Relaxed structures: Pnma Sr3GeO(100) on Fd-3m Ge(110)

1 cell of Sr3GeO(100) on 3 of Ge(110), with [001] along [1-1-2]; the film is strained by −2.7% and −2.8% in the plane and +1.8% along its normal. The learned potential PET-MAD placed the film on the substrate, for up to three pairs of terminations. DFT then relaxed up to 6 Å on each side of the interface, with the rest of the substrate held and the rest of the film rigid, and the same atoms of each slab alone.

The interface (80 Ge, 6 H, 14 O and 42 Sr atoms), relaxed in r2SCAN+rVV10:
142
Lattice="4.0008 5.658 0 -8.0016 5.658 0 0 0 60.48" pbc="T T F"
H 0.011 1.942 6.636
H -6 5.136 6.633
H -1.999 5.136 6.633
H 2.002 5.136 6.633
H -3.99 7.6 6.636
H 0.011 7.6 6.636
Ge -3.997 2.852 7.878
Ge 0.004 2.852 7.878
Ge -1.997 4.229 7.878
Ge 2.004 4.229 7.878
Ge -3.997 8.509 7.878
Ge -1.997 9.887 7.878
Ge 0.004 1.418 9.849
Ge -5.998 5.659 9.85
Ge -1.997 5.659 9.85
Ge 2.004 5.659 9.85
Ge -3.997 7.076 9.849
Ge 0.004 7.076 9.849
Ge -3.999 2.829 11.852
Ge 0.002 2.829 11.852
Ge -5.999 4.246 11.852
Ge -1.998 4.246 11.852
Ge 2.003 4.246 11.852
Ge -3.999 8.487 11.852
Ge 0 1.415 13.853
Ge -6.001 5.658 13.853
Ge -2 5.658 13.853
Ge 2 5.658 13.853
Ge -4.001 7.072 13.853
Ge 0 7.072 13.853
Ge -4.001 2.829 15.853
Ge 0 2.829 15.853
Ge -6.001 4.244 15.853
Ge -2 4.244 15.853
Ge 2 4.244 15.853
Ge -4.001 8.487 15.853
Ge 0 1.415 17.853
Ge -6.001 5.658 17.853
Ge -2 5.658 17.853
Ge 2 5.658 17.853
Ge -4.001 7.072 17.853
Ge 0 7.072 17.853
Ge -4.001 2.829 19.854
Ge 0 2.829 19.854
Ge -6.001 4.244 19.854
Ge -2 4.244 19.854
Ge 2 4.244 19.854
Ge -4.001 8.487 19.854
Ge 0 1.415 21.854
Ge -6.001 5.658 21.854
Ge -2 5.658 21.854
Ge 2 5.658 21.854
Ge -4.001 7.072 21.854
Ge 0 7.072 21.854
Ge -0.043 2.826 23.846
Ge -5.941 4.211 23.838
Ge 1.954 4.239 23.808
Ge -3.996 8.559 23.775
Ge -2.034 4.297 23.889
Ge 0.043 8.415 23.977
Ge -0.005 1.326 25.764
Ge -5.987 5.619 25.82
Ge -4.18 7.277 25.809
Ge 2.051 5.487 25.904
Ge -2.075 5.721 25.935
Ge 0.021 7.063 26.168
Ge -5.394 9.089 27.381
Ge 0.044 2.465 27.884
Ge -1.773 4.306 27.925
Ge -5.471 4.986 28.156
Ge -3.888 2.975 28.379
Sr -2.837 7.297 28.915
Ge -3.775 10.399 29.038
Sr 0.966 5.372 29.296
Sr -6.109 7.726 30.382
O -3.961 6.441 30.939
Ge -0.189 7.742 30.941
O 0.059 3.655 31.026
Sr -2.19 4.651 30.956
Ge -4.338 10.414 31.317
Sr -5.309 4.995 32.331
Sr -0.888 1.937 32.449
Sr -3.078 7.635 32.771
Sr 0.811 4.88 32.881
Sr 0.169 8.121 34.346
Ge -6.021 7.815 34.377
O -1.99 9.284 34.436
Ge -1.995 5.055 34.524
O 2.009 6.471 34.469
Sr -4.176 10.422 34.57
Sr -0.669 2.174 36.064
Sr -5.139 5.335 36.061
Sr 0.865 5.335 36.419
Sr -2.669 7.832 36.415
Ge -3.973 10.718 37.893
Sr -2.228 4.708 37.986
O -0.003 3.612 38.05
O -4.003 6.437 38.051
Sr -5.777 8.168 38.117
Ge -0.031 7.816 38.204
Sr -0.865 1.885 39.685
Sr -5.333 5.043 39.683
Sr 0.662 5.046 40.041
Sr -2.866 7.542 40.04
Ge -6.034 7.816 41.514
Sr 0.224 8.168 41.611
O 1.998 6.437 41.674
O -2.003 9.269 41.673
Sr -4.23 10.366 41.737
Ge -1.977 5.061 41.828
Sr -0.669 2.174 43.309
Sr -5.139 5.335 43.306
Sr 0.865 5.335 43.664
Sr -2.669 7.832 43.661
Ge -3.973 10.718 45.138
Sr -2.228 4.708 45.231
O -0.003 3.612 45.296
O -4.003 6.437 45.296
Ge -0.031 7.816 45.45
Sr -5.777 8.168 45.362
Sr -0.865 1.885 46.93
Sr -5.333 5.043 46.928
Sr 0.662 5.046 47.286
Sr -2.866 7.542 47.285
Ge -6.013 7.839 48.676
O 2.008 6.423 48.908
Sr 0.199 8.135 48.948
O -2.017 9.271 48.908
Sr -4.216 10.378 48.931
Ge -1.941 5.107 49.104
Sr -0.65 2.251 50.467
Sr -5.066 5.376 50.466
Sr 0.974 5.25 50.972
Sr -2.777 7.905 50.974
Ge -3.956 10.745 52.242
Ge 0.094 7.985 52.353
O -0.06 3.416 52.577
Sr -1.997 5.033 52.618
O -4.166 6.321 52.575
Sr -5.772 8.18 52.94
Sr -1.288 1.703 53.84
Sr -5.371 4.591 53.84

The strained slab of Pnma Sr3GeO(100) alone (14 Ge, 14 O and 42 Sr atoms), relaxed in r2SCAN+rVV10:
70
Lattice="4.0008 5.658 0 -8.0016 5.658 0 0 0 38.4" pbc="T T F"
Sr 1.29 5.523 7.019
Sr -2.649 8.307 7.019
Sr -2.228 4.726 8.043
O 0.064 3.819 8.317
O -3.847 6.584 8.318
Sr -6.022 7.847 8.3
Ge -4.104 10.559 8.527
Ge -0.067 7.78 8.608
Sr -0.982 2.001 9.918
Sr -5.211 4.991 9.916
Sr 0.666 4.985 10.395
Sr -2.948 7.54 10.394
Ge -6.068 7.781 11.75
Sr -4.203 10.418 11.939
O 1.992 6.469 11.971
Sr 0.195 8.15 11.966
O -1.99 9.284 11.969
Ge -1.999 5.047 12.131
Sr -0.675 2.18 13.591
Sr -5.145 5.341 13.589
Sr 0.859 5.341 13.947
Sr -2.675 7.838 13.943
Ge -3.979 10.724 15.421
Sr -2.234 4.714 15.514
O -0.009 3.618 15.578
O -4.009 6.443 15.578
Sr -5.783 8.174 15.644
Ge -0.037 7.823 15.732
Sr -0.871 1.891 17.212
Sr -5.339 5.049 17.211
Sr 0.656 5.052 17.568
Sr -2.872 7.549 17.567
Ge -6.04 7.823 19.042
Sr 0.218 8.174 19.138
O 1.992 6.444 19.201
O -2.009 9.275 19.201
Sr -4.236 10.372 19.265
Ge -1.983 5.068 19.355
Sr -0.675 2.18 20.837
Sr -5.145 5.341 20.834
Sr 0.859 5.341 21.192
Sr -2.675 7.838 21.188
Ge -3.979 10.724 22.666
O -0.009 3.618 22.823
Sr -2.234 4.714 22.759
O -4.009 6.443 22.823
Sr -5.783 8.174 22.889
Ge -0.037 7.823 22.977
Sr -0.871 1.891 24.458
Sr -5.339 5.049 24.456
Sr 0.656 5.052 24.814
Sr -2.872 7.549 24.813
Ge -6.019 7.845 26.203
O 2.002 6.429 26.435
O -2.022 9.277 26.435
Sr 0.193 8.141 26.476
Sr -4.222 10.384 26.459
Ge -1.947 5.114 26.632
Sr -0.656 2.257 27.995
Sr -5.072 5.382 27.994
Sr 0.968 5.257 28.5
Sr -2.783 7.911 28.502
Ge -3.962 10.751 29.77
Ge 0.088 7.991 29.881
O -0.066 3.422 30.104
Sr -2.003 5.04 30.146
O -4.172 6.327 30.102
Sr -5.778 8.187 30.468
Sr -1.294 1.709 31.368
Sr -5.377 4.598 31.367

The interface (80 Ge, 6 H, 14 O and 42 Sr atoms), relaxed in r2SCAN+rVV10:
142
Lattice="4.0008 5.658 0 -8.0016 5.658 0 0 0 61.44" pbc="T T F"
H -6 5.136 6.749
H -1.999 5.136 6.749
H 2.002 5.136 6.749
H 0.011 1.942 6.753
H -3.99 7.6 6.753
H 0.011 7.6 6.753
Ge -3.997 2.852 7.995
Ge 0.004 2.852 7.995
Ge -1.997 4.229 7.995
Ge 2.004 4.229 7.995
Ge -3.997 8.509 7.995
Ge -1.997 9.887 7.995
Ge 0.004 1.418 9.966
Ge -5.998 5.659 9.966
Ge -1.997 5.659 9.966
Ge 2.004 5.659 9.966
Ge -3.997 7.076 9.966
Ge 0.004 7.076 9.966
Ge -3.999 2.829 11.969
Ge 0.002 2.829 11.969
Ge -5.999 4.246 11.968
Ge -1.998 4.246 11.968
Ge 2.003 4.246 11.968
Ge -3.999 8.487 11.969
Ge 0 1.415 13.969
Ge -6.001 5.658 13.969
Ge -2 5.658 13.969
Ge 2 5.658 13.969
Ge -4.001 7.072 13.969
Ge 0 7.072 13.969
Ge -4.001 2.829 15.97
Ge 0 2.829 15.97
Ge -6.001 4.244 15.97
Ge -2 4.244 15.97
Ge 2 4.244 15.97
Ge -4.001 8.487 15.97
Ge 0 1.415 17.97
Ge -6.001 5.658 17.97
Ge -2 5.658 17.97
Ge 2 5.658 17.97
Ge -4.001 7.072 17.97
Ge 0 7.072 17.97
Ge -4.001 2.829 19.971
Ge 0 2.829 19.971
Ge -6.001 4.244 19.971
Ge -2 4.244 19.971
Ge 2 4.244 19.971
Ge -4.001 8.487 19.971
Ge 0 1.415 21.971
Ge -6.001 5.658 21.971
Ge -2 5.658 21.971
Ge 2 5.658 21.971
Ge -4.001 7.072 21.971
Ge 0 7.072 21.971
Ge -0.001 2.84 23.973
Ge -2.01 4.238 23.979
Ge 2.018 4.24 23.982
Ge -5.985 4.269 23.981
Ge -3.979 8.495 23.981
Ge -0.005 8.465 23.981
Ge -0.015 1.463 25.992
Ge -2.006 5.649 26.02
Ge 2.055 5.61 26.016
Ge -5.998 5.708 25.962
Ge 0.027 7.013 25.957
Ge -3.989 7.113 26.036
Ge -2.042 3.813 27.66
Ge -3.922 8.894 27.753
Ge -0.116 8.31 28.036
Ge -5.855 4.457 28.062
Ge 0.061 2.666 28.198
Ge 1.966 4.413 28.247
Sr -0.543 5.656 29.846
Sr -5.6 7.076 30.031
Sr -1.009 0.914 30.871
Sr -4.671 3.784 31.031
O -6.778 5.477 31.568
O -2.875 2.253 31.672
Ge -2.904 6.536 31.805
Ge 1.15 3.821 31.928
Sr -3.744 9.413 32.994
Sr -1.775 3.627 33.318
Sr 0.046 6.688 33.313
Sr -6.055 6.641 33.509
Ge -4.824 3.845 35.117
Sr -2.991 6.441 35.14
Sr 1.374 4.084 35.159
O -0.804 5.264 35.245
O -4.798 8.122 35.221
Ge -0.785 1.089 35.383
Sr 0.05 6.983 36.791
Sr -3.481 9.48 36.794
Sr -1.48 3.823 37.145
Sr -5.948 6.983 37.149
Ge -2.785 6.708 38.623
Sr 2.961 6.357 38.716
O -2.815 2.428 38.781
Sr -4.589 4.158 38.846
O -6.816 5.26 38.78
Ge 1.157 3.807 38.934
Sr -0.144 6.691 40.413
Sr -3.677 9.192 40.415
Sr -1.678 3.533 40.77
Sr -6.151 6.694 40.771
Ge -4.846 3.807 42.244
Sr 1.413 4.158 42.341
O -0.815 5.26 42.403
O -4.815 8.086 42.404
Sr -3.041 6.357 42.467
Ge -0.788 1.052 42.558
Sr 0.05 6.983 44.036
Sr -3.481 9.48 44.039
Sr -1.48 3.823 44.391
Sr -5.948 6.983 44.394
Ge -2.785 6.708 45.868
O -2.815 2.428 46.026
O -6.816 5.26 46.026
Sr 2.961 6.357 45.961
Sr -4.589 4.158 46.092
Ge 1.157 3.807 46.179
Sr -0.144 6.691 47.658
Sr -3.677 9.192 47.66
Sr -1.678 3.533 48.015
Sr -6.151 6.694 48.016
Ge -4.818 3.777 49.505
Sr 1.402 4.145 49.617
O -0.814 5.277 49.62
O -4.833 8.06 49.631
Sr -3.022 6.408 49.694
Ge -0.768 1.042 49.778
Sr -3.563 9.537 51.221
Sr -1.644 3.723 51.377
Sr 0.072 6.841 51.469
Sr -5.939 6.856 51.705
Ge 1.206 3.952 53.026
Ge -2.818 6.702 53.001
O -2.574 2.816 53.417
O -7.012 4.995 53.352
Sr -0.95 0.934 53.521
Sr -4.735 3.988 53.562
Sr -1.3 4.571 54.626
Sr -4.228 8.897 54.577

The strained slab of Pnma Sr3GeO(100) alone (14 Ge, 14 O and 42 Sr atoms), relaxed in r2SCAN+rVV10:
70
Lattice="4.0008 5.658 0 -8.0016 5.658 0 0 0 38.4" pbc="T T F"
Sr -0.302 6.005 6.963
Sr -5.396 7.292 7.019
Sr -0.865 0.917 8.155
Sr -4.66 3.943 8.17
O 0.972 7.74 8.213
O -6.6 5.541 8.291
Ge 1.205 3.846 8.599
Ge -2.816 6.607 8.577
Sr -3.676 9.372 9.898
Sr -1.677 3.726 10.132
Sr 0.079 6.812 10.233
Sr -6.016 6.663 10.383
Ge -4.823 3.847 11.806
Sr 1.412 4.122 11.922
Ge -0.79 1.106 12.02
O -0.788 5.264 11.989
Sr -2.988 6.418 11.986
O -4.763 8.149 11.981
Sr 0.078 7.008 13.589
Sr -3.454 9.505 13.592
Sr -1.453 3.847 13.944
Sr -5.921 7.008 13.947
Ge -2.757 6.733 15.421
Sr -1.012 0.723 15.514
O -2.787 2.452 15.579
Sr -4.561 4.183 15.645
O -6.789 5.285 15.579
Ge 1.185 3.832 15.732
Sr -0.116 6.716 17.211
Sr -3.65 9.216 17.213
Sr -1.65 3.558 17.568
Sr -6.123 6.719 17.569
Ge -4.818 3.832 19.042
Sr 1.44 4.183 19.139
O -0.787 5.284 19.201
O -4.787 8.11 19.202
Sr -3.014 6.381 19.265
Ge -0.761 1.077 19.356
Sr 0.078 7.008 20.835
Sr -3.454 9.505 20.837
Sr -1.453 3.847 21.189
Sr -5.921 7.008 21.192
Ge -2.757 6.733 22.667
Sr -1.012 0.723 22.759
O -2.787 2.452 22.824
O -6.789 5.285 22.824
Sr -4.561 4.183 22.89
Ge 1.185 3.832 22.978
Sr -0.116 6.716 24.457
Sr -3.65 9.216 24.458
Sr -1.65 3.558 24.813
Sr -6.123 6.719 24.814
Ge -4.79 3.802 26.303
Sr 1.429 4.17 26.415
O -0.787 5.302 26.419
O -4.806 8.085 26.43
Sr -2.994 6.433 26.493
Ge -0.74 1.066 26.576
Sr -3.536 9.562 28.02
Sr -1.617 3.747 28.175
Sr 0.099 6.866 28.267
Sr -5.912 6.881 28.503
Ge 1.234 3.977 29.824
Ge -2.791 6.727 29.799
O -2.546 2.84 30.216
O -6.985 5.02 30.151
Sr -0.923 0.959 30.319
Sr -4.708 4.013 30.361
Sr -1.272 4.596 31.424
Sr -4.2 8.922 31.375
